Relaxed structures from a DFT study of the aqueous cleavage of the Si-O bond of SiH3-OSiH3 (a cluster model of hydrogen silsesquioxane) by acid hydrolysis with H3O⁺; 3 further explicit waters

They can include metastable forms and fragments. Learned potentials proposed many of the starting structures.

The reactants' complex (15 H, 5 O and 2 Si atoms, charge +1, singlet), relaxed in B3LYP-D4 in a continuum of water:
22
pbc="F F F"
Si 1.222 1.667 -0.448
O 1.034 0.284 -1.35
Si 1.94 -1.027 -1.826
O -1.824 -0.663 0.916
O 0.456 -1.748 1.458
O -2.117 1.632 2.061
O -1.753 -0.196 -1.6
H -0.119 2.27 -0.291
H 1.787 1.311 0.876
H 2.132 2.602 -1.15
H 2.915 -1.365 -0.763
H 2.658 -0.694 -3.078
H 1.004 -2.148 -2.056
H -1.833 -0.5 -0.1
H -0.919 -1.07 1.157
H -1.91 0.242 1.383
H 0.397 -2.382 2.191
H 1.135 -1.111 1.732
H -1.977 1.61 3.022
H -1.484 2.289 1.728
H -0.794 -0.03 -1.717
H -1.95 -0.974 -2.146

The products' complex (15 H, 5 O and 2 Si atoms, charge +1, singlet), relaxed in B3LYP-D4 in a continuum of water:
22
pbc="F F F"
Si -0.426 -0.668 -2.938
O -0.07 -0.515 -1.322
Si -0.65 3.087 -0.399
O 0.651 -2.61 0.205
O -0.019 0.78 2.619
O -0.386 1.571 0.239
O 1.43 -1.226 2.426
H -1.572 -1.588 -3.143
H 0.747 -1.179 -3.689
H -0.775 0.696 -3.395
H -0.71 4.006 0.758
H -1.928 3.115 -1.151
H 0.46 3.464 -1.307
H 1.365 -3.143 -0.184
H 0.192 -1.312 -0.788
H -0.077 -3.235 0.356
H -0.878 0.538 3.008
H -0.194 1.126 1.66
H 0.583 -0.103 2.554
H -0.272 0.781 -0.369
H 1.15 -1.783 1.655
H 1.379 -1.801 3.206

An intermediate (15 H, 5 O and 2 Si atoms, charge +1, singlet), relaxed in B3LYP-D4 in a continuum of water:
22
pbc="F F F"
Si 2.327 1.261 -2.183
O 1.077 0.697 -1.238
Si 0.651 -0.891 -0.694
O -1.58 1.051 1.759
O -0.14 -3.022 0.118
O -1.945 -1.858 1.828
O -0.552 2.367 -0.156
H 3.626 0.944 -1.543
H 2.153 2.726 -2.297
H 2.268 0.625 -3.52
H 1.114 -0.848 0.704
H -0.805 -0.846 -0.907
H 1.426 -1.769 -1.592
H -1.062 1.225 2.564
H -1.245 2.612 -0.798
H -2.475 1.372 1.964
H 0.531 -3.525 0.605
H -0.786 -2.717 0.802
H -1.805 -0.889 1.814
H -1.885 -2.104 2.764
H 0.11 1.736 -0.627
H -1.002 1.854 0.633

An intermediate (15 H, 5 O and 2 Si atoms, charge +1, singlet), relaxed in B3LYP-D4 in a continuum of water:
22
pbc="F F F"
Si 1.099 -0.912 3.167
O 0.352 -0.439 1.726
Si 1.095 0.375 0.184
O -2.005 -0.959 1.18
O 1.779 1.308 -1.431
O -2.32 -0.34 -1.42
O -0.345 1.046 -2.986
H 0.058 -1.586 3.969
H 2.212 -1.827 2.836
H 1.61 0.299 3.844
H -0.005 1.349 0.142
H 2.357 0.682 0.877
H 0.997 -0.877 -0.585
H -0.684 -0.677 1.553
H 1.073 1.278 -2.145
H -2.561 -1.113 -1.953
H -2.624 -0.401 1.678
H 2.605 0.98 -1.827
H -1.627 0.122 -1.94
H -2.137 -0.726 0.218
H -0.197 0.533 -3.798
H -0.731 1.884 -3.29
